Relaxed point defects in BaTi5O11 (P21/c)

Each is one defect in a periodic cell, named by the atoms that it adds and removes. Nearby atoms may have rearranged, and its site needn't be the most stable one. Unless it was free, the lattice is the bulk crystal's, which may come from another functional.

Ba in place of one O atom (Ba9O87Ti40, charge +5, atomic moments summing to 0.8 μB), loosely relaxed in r2SCAN:
136
Lattice="-6.4271 0 7.5809 -8.662 0 -7.5859 0 -14.092 0" pbc="T T T"
Ba -8.715 -6.557 -6.791
Ti -9.522 -2.257 -6.411
O -8.159 -1.058 -6.312
Ti -8.012 -9.721 -6.099
Ba -9.911 -12.934 -5.847
O -6.54 -10.746 -5.714
O -6.475 -3.64 -5.652
Ti -6.229 -7.477 -5.334
O -10.687 -1.457 -5.041
O -9.094 -3.484 -4.802
O -9.241 -10.458 -4.741
O -7.453 -13.068 -4.586
O -7.514 -8.452 -4.421
O -5.919 -1.216 -4.426
Ti -6.165 -11.876 -4.161
O -6.191 -5.866 -4.191
Ti -7.564 -4.448 -4.185
O -11.85 -3.457 -3.759
O -10.162 -8.261 -3.595
Ti -9.992 -2.274 -3.398
O -10.252 -12.874 -3.212
Ti -8.652 -9.588 -3.176
O -8.646 -5.651 -3.168
O -8.706 -1.066 -3.052
O -7.119 -10.705 -2.833
O -6.908 -3.608 -2.793
O -5.465 -12.652 -2.555
O -3.883 -6.098 -2.606
Ti -12.745 -4.769 -2.603
Ti -5.063 -4.732 -2.558
O -11.384 -5.999 -2.489
Ti -11.302 -11.635 -2.361
Ti -3.732 -11.658 -2.337
Ba -13.013 -8.305 -2.098
Ti -9.78 -6.957 -2.059
O -11.036 -1.238 -2.118
O -3.546 -1.25 -2.098
Ti -9.576 -13.921 -1.866
O -2.216 -10.468 -1.942
O -9.815 -10.436 -1.917
Ba -5.598 -8.253 -1.947
O -9.582 -3.39 -1.869
Ti -2.063 -13.926 -1.768
O -8.344 -8.332 -1.709
Ba -6.287 -1.107 -1.749
Ti -8.178 -4.596 -1.398
O -8.003 -13.063 -1.336
O -6.378 -5.581 -1.298
Ti -6.705 -11.791 -1.187
O -13.832 -5.529 -1.164
O -12.242 -3.475 -1.095
O -12.462 -10.749 -0.951
O -4.929 -10.729 -0.966
O -4.695 -3.687 -0.997
O -10.68 -8.053 -0.762
O -3.122 -8.127 -0.81
O -10.719 -12.733 -0.697
O -3.192 -12.722 -0.666
O -1.74 -5.772 -0.713
O -9.156 -5.881 -0.632
Ti -3.274 -2.367 -0.523
Ti -10.66 -2.294 -0.524
Ti -1.931 -9.435 -0.375
Ti -9.428 -9.298 -0.34
O -9.181 -1.197 -0.221
O -1.694 -1.233 -0.23
O -0.058 -10.599 -0.016
O -7.608 -10.547 -0.038
O -15.001 -3.619 0.036
O -7.465 -3.591 0.049
O -13.348 -12.9 0.203
O -5.84 -12.871 0.216
Ti -13.203 -4.223 0.195
Ti -5.679 -4.811 0.338
Ti -11.773 -11.734 0.512
Ti -4.295 -11.677 0.54
O -5.984 -8.259 0.625
O -4.34 -1.362 0.649
O -13.391 -8.339 0.688
O -4.469 -6.065 0.734
O -11.86 -1.393 0.655
O -10.139 -3.385 0.93
O -2.599 -3.345 0.939
O -10.323 -10.469 0.991
O -2.823 -10.467 0.977
O -12.479 -5.89 1.009
O -1.16 -8.62 1.236
O -8.68 -8.535 1.247
Ti -8.311 -2.323 1.201
O -7.039 -1.038 1.301
Ti -6.941 -9.586 1.451
Ba -8.778 -12.967 1.733
O -6.768 -5.772 1.711
Ti -13.01 -0.136 1.768
Ti -5.481 -0.077 1.765
O -5.458 -10.699 1.856
O -5.224 -3.676 1.901
Ti -5.396 -7.24 2.017
Ba -9.475 -5.884 2.038
O -11.518 -12.862 2.078
O -3.996 -12.819 2.086
Ti -11.292 -2.432 2.33
Ti -3.798 -2.39 2.343
Ba -2.527 -5.581 2.372
O -3.728 -8.052 2.498
O -9.602 -1.451 2.536
Ti -9.785 -9.49 2.631
Ti -2.409 -9.304 2.618
O -11.068 -8.085 2.586
O -7.938 -3.379 2.823
O -8.103 -10.453 2.864
O -6.354 -13.028 3.004
O -6.403 -8.437 3.148
Ti -6.424 -4.535 3.163
O -4.814 -1.155 3.154
Ti -5.08 -11.811 3.409
O -4.91 -5.797 3.588
O -10.789 -10.646 3.746
O -3.271 -10.578 3.767
O -10.719 -3.535 3.779
O -8.969 -8.302 4.032
Ti -8.884 -2.186 4.161
O -9.14 -12.911 4.406
Ti -7.426 -9.48 4.407
O -7.536 -5.636 4.42
O -7.6 -1.033 4.563
O -5.835 -3.657 4.747
O -5.97 -10.684 4.779
O -4.347 -12.643 5.007
Ti -8.712 -6.997 5.511
O -8.546 -3.36 5.68
Ba -5.136 -1.097 5.762
O -7.154 -8.297 5.948
Ti -7.173 -4.506 5.929
O -6.887 -13.083 6.282
Ti -5.562 -11.83 6.407

Ti in place of one O atom (Ba8O87Ti41, charge +2), loosely relaxed in r2SCAN:
136
Lattice="-6.4271 0 7.5809 -8.662 0 -7.5859 0 -14.092 0" pbc="T T T"
Ti -9.515 -2.269 -6.411
O -8.188 -1.014 -6.276
Ti -7.947 -9.601 -6.05
Ba -9.927 -12.93 -5.839
O -6.466 -3.673 -5.603
Ti -6.321 -7.169 -5.422
O -10.721 -1.471 -5.003
O -9.253 -10.362 -4.852
O -9.122 -3.454 -4.772
O -7.47 -13.011 -4.609
O -7.506 -8.443 -4.474
O -5.937 -1.18 -4.412
Ti -7.656 -4.563 -4.281
Ti -6.176 -11.827 -4.143
O -6.099 -5.856 -3.999
O -4.385 -10.619 -3.84
O -11.849 -3.529 -3.75
O -4.299 -3.491 -3.748
O -10.149 -8.25 -3.559
Ti -10.007 -2.285 -3.393
O -10.271 -12.914 -3.194
Ti -8.67 -9.481 -3.212
O -8.692 -5.684 -3.148
O -8.729 -1.077 -3.009
O -7.147 -10.698 -2.853
O -6.938 -3.656 -2.814
O -5.497 -12.646 -2.578
Ti -12.709 -4.786 -2.575
Ti -5.236 -4.716 -2.622
O -11.389 -6.044 -2.47
O -3.873 -6.002 -2.49
Ti -11.3 -11.61 -2.411
Ti -3.712 -11.64 -2.347
Ba -12.879 -8.368 -2.332
O -11.086 -1.286 -2.087
O -3.553 -1.273 -2.068
O -2.267 -10.454 -1.984
O -9.796 -10.449 -1.954
Ba -5.582 -8.235 -2.007
Ti -9.775 -6.948 -2.038
Ti -9.617 -13.956 -1.811
Ti -2.081 -13.961 -1.764
O -9.618 -3.414 -1.848
O -2.111 -3.421 -1.822
O -8.306 -8.331 -1.719
Ba -6.304 -1.133 -1.745
Ti -8.154 -4.586 -1.405
O -8.035 -13.083 -1.311
Ti -6.733 -11.788 -1.181
O -6.397 -5.574 -1.223
O -13.993 -5.752 -1.104
O -12.458 -10.726 -0.983
O -4.952 -10.725 -0.987
O -12.292 -3.664 -0.991
O -4.76 -3.628 -0.964
O -3.056 -8.092 -0.86
O -10.662 -8.111 -0.778
O -10.729 -12.74 -0.677
O -3.212 -12.722 -0.679
O -9.132 -5.883 -0.621
O -1.48 -5.929 -0.497
Ti -10.756 -2.415 -0.52
Ti -3.305 -2.411 -0.507
Ti -1.799 -9.358 -0.396
Ti -9.405 -9.333 -0.357
O -9.252 -1.242 -0.199
O -1.714 -1.225 -0.201
O -7.603 -10.539 -0.03
O -0.034 -10.483 -0.024
O -15.013 -3.562 0.051
O -7.502 -3.566 0.062
O -13.374 -12.86 0.196
O -5.848 -12.866 0.204
Ti -5.656 -4.753 0.378
Ti -13.154 -4.664 0.391
Ti -11.786 -11.731 0.484
Ti -4.296 -11.641 0.518
O -5.974 -8.218 0.596
O -13.61 -8.09 0.573
O -11.898 -1.407 0.667
O -4.355 -1.37 0.68
O -4.421 -5.979 0.769
O -2.774 -10.494 0.947
O -12.017 -5.977 0.885
O -10.33 -10.459 0.977
O -10.166 -3.39 0.983
O -2.626 -3.364 0.972
O -8.706 -8.503 1.227
O -1.108 -8.255 1.211
Ti -8.358 -2.294 1.218
O -7.066 -1.016 1.314
Ti -6.936 -9.51 1.486
O -6.764 -5.766 1.742
Ba -8.777 -12.932 1.754
O -12.944 -10.663 1.829
O -5.458 -10.682 1.839
Ti -13.018 -0.121 1.781
Ti -5.466 -0.101 1.781
Ti -5.341 -7.196 2.003
Ba -9.493 -5.884 1.999
O -5.293 -3.645 1.97
O -11.536 -12.833 2.062
O -4.008 -12.819 2.074
Ba -2.189 -5.746 2.243
Ti -11.365 -2.462 2.344
Ti -2.335 -9.28 2.427
O -3.695 -8.048 2.447
Ti -3.821 -2.452 2.372
Ti -9.881 -9.403 2.589
O -11.171 -8.047 2.556
O -9.613 -1.467 2.577
O -8.155 -10.383 2.85
O -7.949 -3.4 2.86
O -6.357 -13.019 3.001
O -6.39 -8.413 3.092
Ti -6.458 -4.617 3.249
O -4.817 -1.166 3.182
Ti -5.078 -11.804 3.391
O -4.918 -5.824 3.604
O -3.235 -10.585 3.729
O -8.969 -8.196 4.043
Ti -8.902 -2.263 4.179
O -9.154 -12.934 4.406
Ti -7.471 -9.471 4.425
O -7.563 -5.629 4.508
O -7.618 -1.08 4.605
O -5.983 -10.666 4.757
O -5.814 -3.717 4.848
O -4.373 -12.625 5.007
Ti -8.782 -6.91 5.448
Ba -5.164 -1.14 5.839
O -6.965 -8.221 5.898
Ti -7.074 -4.486 6.118
O -6.912 -13.051 6.287
Ti -5.588 -11.787 6.396
Ti -6.478 -7.16 7.467

Ti in place of one O atom (Ba8O87Ti41, charge +4), loosely relaxed in r2SCAN:
136
Lattice="-6.4271 0 7.5809 -8.662 0 -7.5859 0 -14.092 0" pbc="T T T"
Ti -9.507 -2.282 -6.402
O -8.183 -1.024 -6.276
Ti -8.01 -9.599 -6.094
Ba -9.924 -12.946 -5.843
O -6.462 -3.674 -5.595
Ti -6.339 -7.157 -5.421
O -10.713 -1.479 -4.999
O -9.271 -10.358 -4.853
O -9.112 -3.455 -4.767
O -7.468 -13.016 -4.605
O -7.536 -8.436 -4.488
O -5.932 -1.177 -4.417
Ti -7.645 -4.562 -4.266
Ti -6.18 -11.836 -4.182
O -6.099 -5.853 -3.994
O -11.827 -3.541 -3.753
O -4.295 -3.487 -3.742
O -10.174 -8.266 -3.61
Ti -9.99 -2.283 -3.391
O -10.266 -12.919 -3.189
Ti -8.624 -9.488 -3.231
O -8.688 -5.686 -3.14
O -8.718 -1.07 -3.003
O -7.143 -10.691 -2.862
O -6.932 -3.657 -2.803
O -5.476 -12.623 -2.58
Ti -12.676 -4.757 -2.616
Ti -5.219 -4.711 -2.609
O -11.39 -6.05 -2.47
O -3.869 -6.015 -2.487
Ti -11.272 -11.65 -2.363
Ti -3.73 -11.633 -2.354
Ba -12.868 -8.371 -2.297
O -11.076 -1.289 -2.087
O -3.546 -1.263 -2.063
O -9.803 -10.439 -1.972
Ba -5.593 -8.214 -2.01
Ti -9.766 -6.914 -2.012
Ti -9.607 -13.973 -1.8
Ti -2.071 -13.959 -1.768
O -9.605 -3.411 -1.84
O -2.113 -3.421 -1.822
O -8.326 -8.324 -1.742
Ba -6.289 -1.129 -1.748
Ti -8.139 -4.57 -1.398
O -8.026 -13.072 -1.313
Ti -6.735 -11.784 -1.217
O -6.389 -5.567 -1.209
O -12.471 -10.718 -0.975
O -4.933 -10.71 -0.986
O -14.023 -5.806 -1.042
O -12.29 -3.681 -0.995
O -4.751 -3.627 -0.959
O -3.083 -8.127 -0.865
O -10.665 -8.102 -0.78
O -10.742 -12.714 -0.694
O -3.19 -12.688 -0.669
O -9.135 -5.873 -0.614
O -1.494 -5.949 -0.49
Ti -10.754 -2.419 -0.521
Ti -3.286 -2.397 -0.505
Ti -1.933 -9.451 -0.386
Ti -9.422 -9.337 -0.378
O -9.251 -1.233 -0.197
O -1.707 -1.227 -0.198
O -7.598 -10.523 -0.061
O -0.067 -10.519 -0.032
O -15.011 -3.589 0.061
O -7.487 -3.567 0.075
O -13.378 -12.86 0.194
O -5.838 -12.861 0.195
Ti -5.655 -4.728 0.382
Ti -13.153 -4.643 0.403
Ti -11.82 -11.699 0.497
Ti -4.343 -11.692 0.511
O -5.953 -8.206 0.608
O -13.628 -8.075 0.569
O -11.898 -1.409 0.664
O -4.346 -1.373 0.698
O -4.417 -5.975 0.787
O -12.032 -5.977 0.889
O -10.341 -10.45 0.969
O -2.788 -10.407 0.964
O -10.157 -3.385 0.984
O -2.621 -3.366 0.972
O -1.09 -8.319 1.079
O -8.7 -8.518 1.224
Ti -8.359 -2.292 1.222
O -7.062 -1.015 1.318
Ti -6.926 -9.509 1.416
Ba -8.791 -12.94 1.75
O -12.974 -10.655 1.828
O -5.468 -10.681 1.835
O -6.759 -5.764 1.753
Ti -13.015 -0.135 1.765
Ti -5.473 -0.125 1.812
Ti -5.315 -7.154 2.003
Ba -9.501 -5.873 2.007
O -5.289 -3.646 1.988
O -11.54 -12.823 2.061
O -4.007 -12.809 2.079
Ba -2.158 -5.757 2.229
Ti -11.356 -2.458 2.35
Ti -3.815 -2.449 2.356
O -3.692 -8.044 2.464
Ti -9.917 -9.374 2.57
Ti -2.389 -9.31 2.605
O -11.183 -8.044 2.559
O -9.609 -1.465 2.578
O -8.125 -10.403 2.841
O -7.943 -3.399 2.868
O -6.363 -13.021 3.006
O -6.39 -8.416 3.117
O -4.812 -1.175 3.195
Ti -6.465 -4.617 3.258
Ti -5.089 -11.809 3.388
O -4.917 -5.832 3.612
O -10.784 -10.604 3.742
O -3.24 -10.56 3.734
O -8.963 -8.216 4.035
Ti -8.901 -2.258 4.179
Ti -7.438 -9.491 4.283
O -9.153 -12.914 4.414
O -7.566 -5.646 4.522
O -7.617 -1.073 4.603
O -5.982 -10.656 4.751
O -5.805 -3.749 4.873
O -4.365 -12.612 4.999
Ti -8.782 -6.928 5.44
O -8.622 -10.418 5.603
Ba -5.162 -1.142 5.845
O -7.006 -8.231 5.964
Ti -7.096 -4.488 6.127
O -6.903 -13.063 6.277
Ti -5.593 -11.795 6.391
Ti -6.45 -7.14 7.404

Ti in place of one O atom (Ba8O87Ti41, charge +6), loosely relaxed in r2SCAN:
136
Lattice="-6.4271 0 7.5809 -8.662 0 -7.5859 0 -14.092 0" pbc="T T T"
Ti -9.533 -2.196 -6.364
O -8.166 -0.998 -6.287
Ti -7.991 -9.655 -6.113
O -7.835 -5.869 -6.051
Ba -9.898 -12.908 -5.83
Ti -6.477 -7.291 -5.287
O -10.69 -1.451 -4.991
O -9.235 -10.352 -4.836
O -9.024 -3.421 -4.792
O -7.439 -13.038 -4.574
O -7.471 -8.454 -4.406
O -5.933 -1.235 -4.435
Ti -7.597 -4.625 -4.304
Ti -6.163 -11.848 -4.157
O -6.042 -5.875 -4.08
O -4.361 -10.535 -3.807
O -11.812 -3.531 -3.747
O -10.137 -8.284 -3.583
Ti -9.944 -2.298 -3.372
O -10.239 -12.917 -3.173
O -8.636 -5.696 -3.163
Ti -8.674 -9.596 -3.13
O -8.688 -1.073 -2.996
O -6.913 -3.699 -2.87
O -7.138 -10.71 -2.836
O -5.441 -12.606 -2.558
Ti -12.651 -4.788 -2.61
Ti -5.133 -4.683 -2.572
O -11.347 -6.046 -2.488
O -3.847 -6.021 -2.489
Ti -11.294 -11.695 -2.349
Ti -3.717 -11.594 -2.33
Ba -12.869 -8.38 -2.267
O -11.047 -1.303 -2.091
O -3.531 -1.238 -2.073
Ti -9.735 -6.935 -2.017
O -9.804 -10.452 -1.914
Ba -5.586 -8.217 -1.941
O -9.589 -3.428 -1.857
Ti -9.57 -13.975 -1.787
Ti -2.061 -13.922 -1.779
O -2.13 -3.399 -1.842
Ba -6.268 -1.128 -1.768
O -8.318 -8.348 -1.718
Ti -8.12 -4.573 -1.418
O -8 -13.071 -1.292
Ti -6.707 -11.783 -1.178
O -6.36 -5.576 -1.237
O -13.918 -5.779 -1.066
O -12.454 -10.728 -0.955
O -4.919 -10.689 -0.957
O -4.731 -3.629 -0.986
O -12.287 -3.724 -0.938
O -3.058 -8.091 -0.822
O -10.73 -12.726 -0.682
O -3.164 -12.648 -0.66
O -10.651 -8.057 -0.747
O -9.112 -5.87 -0.621
O -1.419 -5.925 -0.49
Ti -10.74 -2.413 -0.519
Ti -3.265 -2.352 -0.497
Ti -1.885 -9.41 -0.374
Ti -9.412 -9.303 -0.319
O -9.234 -1.239 -0.207
O -1.712 -1.185 -0.194
O -7.587 -10.513 -0.032
O -0.052 -10.528 -0.011
O -7.453 -3.563 0.042
O -15.014 -3.466 -0.029
O -13.356 -12.858 0.212
O -5.803 -12.844 0.214
Ti -13.492 -4.405 0.311
Ti -5.644 -4.77 0.353
Ti -11.795 -11.709 0.509
Ti -4.299 -11.663 0.532
O -5.94 -8.193 0.641
O -13.52 -8.135 0.577
O -11.878 -1.422 0.655
O -4.33 -1.358 0.693
O -4.395 -5.982 0.782
O -10.327 -10.436 1.007
O -2.744 -10.37 0.982
O -10.103 -3.394 0.965
O -2.587 -3.337 0.966
O -1.004 -8.276 1.101
O -8.683 -8.493 1.247
Ti -8.326 -2.296 1.194
O -7.039 -1.006 1.299
Ti -6.912 -9.504 1.435
O -6.732 -5.744 1.748
Ba -8.771 -12.935 1.76
Ti -12.988 -0.137 1.782
Ti -5.464 -0.109 1.792
O -12.96 -10.669 1.852
O -5.445 -10.661 1.857
O -12.745 -3.787 1.885
O -5.253 -3.629 1.949
Ti -5.291 -7.155 2.035
O -11.52 -12.827 2.085
O -3.987 -12.788 2.095
Ba -9.418 -5.85 2.055
Ba -2.13 -5.729 2.231
Ti -11.306 -2.47 2.326
O -11.203 -7.997 2.389
Ti -3.772 -2.42 2.372
O -3.661 -8.032 2.485
Ti -9.927 -9.349 2.588
Ti -2.377 -9.311 2.64
O -9.594 -1.458 2.557
O -8.118 -10.379 2.86
O -7.911 -3.376 2.858
O -6.351 -13.017 3.005
O -6.372 -8.396 3.148
Ti -6.379 -4.521 3.181
O -4.796 -1.168 3.183
Ti -5.091 -11.8 3.382
O -4.89 -5.808 3.609
O -3.214 -10.556 3.759
O -10.688 -3.498 3.824
O -8.965 -8.202 4.054
Ti -8.89 -2.217 4.165
Ti -7.419 -9.486 4.297
O -9.136 -12.86 4.422
O -7.568 -5.633 4.504
O -7.608 -1.038 4.59
O -5.972 -10.653 4.768
O -5.795 -3.733 4.852
O -4.354 -12.62 5.008
Ti -8.756 -6.949 5.467
O -8.601 -10.374 5.635
Ba -5.149 -1.122 5.819
O -6.971 -8.19 6.032
Ti -7.16 -4.513 5.971
O -6.884 -13.054 6.283
Ti -5.564 -11.809 6.397
Ti -6.388 -7.094 7.519

Ti in place of one O atom (Ba8O87Ti41, charge +3, atomic moments summing to 0.9 μB), loosely relaxed in r2SCAN:
136
Lattice="-6.4271 0 7.5809 -8.662 0 -7.5859 0 -14.092 0" pbc="T T T"
Ti -9.513 -2.272 -6.408
O -8.186 -1.017 -6.276
Ti -7.975 -9.608 -6.062
Ba -9.924 -12.938 -5.84
O -6.463 -3.674 -5.599
Ti -6.334 -7.164 -5.419
O -10.718 -1.474 -5.001
O -9.256 -10.371 -4.843
O -9.118 -3.454 -4.771
O -7.465 -13.014 -4.606
O -7.52 -8.444 -4.477
O -5.935 -1.18 -4.413
Ti -7.652 -4.563 -4.278
Ti -6.172 -11.833 -4.16
O -6.098 -5.855 -3.995
O -11.839 -3.535 -3.752
O -4.296 -3.489 -3.745
O -10.162 -8.266 -3.582
Ti -9.997 -2.283 -3.392
O -10.27 -12.915 -3.193
Ti -8.645 -9.493 -3.215
O -8.692 -5.689 -3.147
O -8.723 -1.072 -3.008
O -7.139 -10.696 -2.856
O -6.936 -3.657 -2.81
O -5.483 -12.635 -2.577
Ti -12.689 -4.768 -2.597
Ti -5.231 -4.715 -2.62
O -11.389 -6.049 -2.474
O -3.87 -6.007 -2.488
Ti -11.292 -11.626 -2.395
Ti -3.714 -11.636 -2.347
Ba -12.887 -8.364 -2.301
O -11.08 -1.286 -2.088
O -3.55 -1.268 -2.066
O -9.796 -10.448 -1.96
Ba -5.588 -8.222 -2.012
Ti -9.77 -6.933 -2.03
Ti -9.612 -13.962 -1.807
Ti -2.074 -13.962 -1.763
O -9.611 -3.413 -1.846
O -2.112 -3.421 -1.823
O -8.315 -8.329 -1.728
Ba -6.297 -1.133 -1.748
Ti -8.147 -4.58 -1.405
O -8.029 -13.078 -1.312
Ti -6.73 -11.788 -1.197
O -6.393 -5.572 -1.217
O -14.008 -5.768 -1.075
O -12.461 -10.724 -0.982
O -4.942 -10.717 -0.984
O -12.29 -3.671 -0.996
O -4.757 -3.627 -0.96
O -3.074 -8.104 -0.859
O -10.665 -8.108 -0.782
O -10.735 -12.73 -0.687
O -3.199 -12.702 -0.672
O -9.135 -5.88 -0.622
O -1.493 -5.935 -0.502
Ti -10.754 -2.415 -0.521
Ti -3.297 -2.408 -0.51
Ti -1.863 -9.386 -0.393
Ti -9.414 -9.334 -0.366
O -9.25 -1.239 -0.198
O -1.712 -1.223 -0.199
O -7.599 -10.532 -0.044
O -0.048 -10.496 -0.029
O -15.013 -3.57 0.055
O -7.496 -3.57 0.068
O -13.376 -12.859 0.194
O -5.839 -12.861 0.201
Ti -13.151 -4.656 0.394
Ti -5.656 -4.741 0.379
Ti -11.798 -11.722 0.486
Ti -4.313 -11.659 0.517
O -5.961 -8.211 0.603
O -13.623 -8.09 0.581
O -11.897 -1.408 0.665
O -4.35 -1.372 0.688
O -4.421 -5.978 0.781
O -12.024 -5.98 0.887
O -10.334 -10.456 0.973
O -2.781 -10.443 0.952
O -10.162 -3.387 0.983
O -2.624 -3.364 0.97
O -8.702 -8.51 1.224
O -1.123 -8.318 1.168
Ti -8.357 -2.293 1.219
O -7.062 -1.015 1.315
Ti -6.929 -9.51 1.448
O -6.762 -5.767 1.748
Ba -8.783 -12.937 1.754
O -12.955 -10.663 1.829
O -5.462 -10.679 1.838
Ti -13.015 -0.129 1.776
Ti -5.467 -0.111 1.791
Ti -5.334 -7.172 2.007
Ba -9.5 -5.88 2
O -5.293 -3.645 1.977
O -11.535 -12.831 2.06
O -4.007 -12.811 2.078
Ba -2.172 -5.749 2.227
Ti -11.36 -2.462 2.347
Ti -3.82 -2.449 2.362
Ti -2.362 -9.29 2.522
O -3.693 -8.048 2.462
Ti -9.903 -9.388 2.578
O -11.177 -8.048 2.557
O -9.611 -1.466 2.577
O -8.137 -10.388 2.848
O -7.946 -3.398 2.864
O -6.362 -13.02 3.002
O -6.392 -8.415 3.103
O -4.814 -1.168 3.187
Ti -6.461 -4.616 3.253
Ti -5.089 -11.806 3.389
O -4.919 -5.828 3.609
O -10.795 -10.614 3.74
O -3.233 -10.571 3.728
O -8.97 -8.204 4.039
Ti -8.903 -2.26 4.179
O -9.152 -12.925 4.412
Ti -7.458 -9.477 4.352
O -7.564 -5.637 4.511
O -7.617 -1.076 4.606
O -5.987 -10.66 4.753
O -5.809 -3.73 4.857
O -4.37 -12.616 5.001
Ti -8.779 -6.914 5.439
O -8.66 -10.436 5.601
Ba -5.161 -1.141 5.841
O -7.005 -8.246 5.926
Ti -7.081 -4.485 6.122
O -6.907 -13.055 6.283
Ti -5.591 -11.787 6.396
Ti -6.457 -7.133 7.447

Ti in place of one O atom (Ba8O87Ti41, charge +5, atomic moments summing to 0.9 μB), loosely relaxed in r2SCAN:
136
Lattice="-6.4271 0 7.5809 -8.662 0 -7.5859 0 -14.092 0" pbc="T T T"
Ti -9.536 -2.191 -6.366
O -8.164 -0.997 -6.288
Ti -8.009 -9.649 -6.115
O -7.779 -5.841 -6.055
Ba -9.892 -12.905 -5.832
O -6.541 -10.68 -5.726
Ti -6.47 -7.292 -5.287
O -10.691 -1.451 -4.991
O -9.235 -10.375 -4.813
O -9.022 -3.424 -4.794
O -7.441 -13.041 -4.576
O -7.475 -8.451 -4.382
O -5.927 -1.224 -4.435
Ti -7.582 -4.618 -4.309
Ti -6.168 -11.846 -4.158
O -6.021 -5.86 -4.066
O -4.364 -10.547 -3.81
O -11.804 -3.528 -3.748
O -10.136 -8.282 -3.583
Ti -9.943 -2.299 -3.377
O -10.244 -12.916 -3.174
O -8.629 -5.696 -3.165
Ti -8.673 -9.6 -3.13
O -8.693 -1.069 -2.996
O -6.909 -3.69 -2.87
O -7.137 -10.714 -2.828
O -5.448 -12.615 -2.56
Ti -12.659 -4.788 -2.605
Ti -5.121 -4.701 -2.577
O -11.346 -6.045 -2.493
O -3.834 -6.016 -2.483
Ti -11.296 -11.686 -2.352
Ti -3.719 -11.604 -2.333
Ba -12.905 -8.361 -2.247
O -11.05 -1.303 -2.089
O -3.532 -1.244 -2.074
Ba -5.574 -8.215 -1.953
Ti -9.737 -6.939 -2.02
O -9.809 -10.451 -1.906
O -9.584 -3.424 -1.857
Ti -9.579 -13.971 -1.785
Ti -2.063 -13.93 -1.777
O -2.123 -3.397 -1.847
Ba -6.274 -1.131 -1.771
O -8.321 -8.352 -1.712
Ti -8.115 -4.581 -1.426
O -8.005 -13.073 -1.291
Ti -6.706 -11.787 -1.175
O -6.356 -5.575 -1.24
O -13.908 -5.711 -1.088
O -12.461 -10.726 -0.962
O -4.925 -10.695 -0.959
O -4.728 -3.627 -0.982
O -12.272 -3.698 -0.944
O -10.659 -8.057 -0.754
O -3.087 -8.087 -0.807
O -10.73 -12.725 -0.677
O -3.171 -12.665 -0.661
O -9.112 -5.867 -0.622
O -1.454 -5.905 -0.542
Ti -10.729 -2.412 -0.517
Ti -3.271 -2.365 -0.502
Ti -1.901 -9.399 -0.375
Ti -9.421 -9.302 -0.31
O -9.227 -1.232 -0.207
O -1.714 -1.188 -0.194
O -7.589 -10.519 -0.027
O -0.05 -10.544 -0.018
Ti -15.024 -7.07 -0.043
O -7.452 -3.563 0.038
O -15.018 -3.458 -0.033
O -13.35 -12.863 0.208
O -5.806 -12.849 0.215
Ti -13.483 -4.378 0.303
Ti -5.637 -4.768 0.359
Ti -11.797 -11.696 0.513
Ti -4.295 -11.663 0.532
O -13.501 -8.162 0.617
O -5.942 -8.202 0.642
O -11.869 -1.41 0.654
O -4.329 -1.358 0.689
O -4.389 -5.984 0.787
O -10.328 -10.437 1.005
O -2.759 -10.396 0.98
O -10.097 -3.391 0.966
O -2.586 -3.34 0.967
O -1.026 -8.348 1.123
O -8.681 -8.486 1.246
Ti -8.32 -2.294 1.192
O -7.034 -1.004 1.296
Ti -6.919 -9.508 1.45
O -6.728 -5.745 1.738
Ba -8.768 -12.926 1.759
Ti -12.987 -0.131 1.775
Ti -5.454 -0.107 1.792
O -5.45 -10.667 1.858
O -12.738 -3.761 1.885
O -5.251 -3.634 1.944
Ti -5.293 -7.16 2.032
O -11.519 -12.826 2.084
O -3.985 -12.792 2.093
Ba -9.42 -5.854 2.074
Ba -2.115 -5.742 2.21
Ti -11.299 -2.461 2.329
O -11.195 -7.994 2.399
Ti -3.78 -2.435 2.372
O -3.662 -8.037 2.49
Ti -9.916 -9.338 2.608
Ti -2.364 -9.309 2.619
O -9.588 -1.451 2.558
O -7.907 -3.372 2.849
O -8.125 -10.375 2.864
O -6.349 -13.019 3.007
O -6.378 -8.399 3.147
Ti -6.388 -4.535 3.203
O -4.792 -1.169 3.183
Ti -5.094 -11.796 3.39
O -4.889 -5.809 3.605
O -3.219 -10.553 3.761
O -10.681 -3.489 3.824
O -8.987 -8.21 4.04
Ti -8.883 -2.222 4.163
Ti -7.434 -9.466 4.331
O -9.142 -12.876 4.417
O -7.554 -5.629 4.47
O -7.602 -1.043 4.593
O -5.977 -10.658 4.768
O -5.788 -3.71 4.831
O -4.351 -12.623 5.007
Ti -8.727 -6.953 5.495
O -8.624 -10.397 5.635
Ba -5.151 -1.114 5.816
O -7.053 -8.225 5.983
Ti -7.15 -4.519 5.97
O -6.887 -13.065 6.282
Ti -5.57 -11.812 6.396
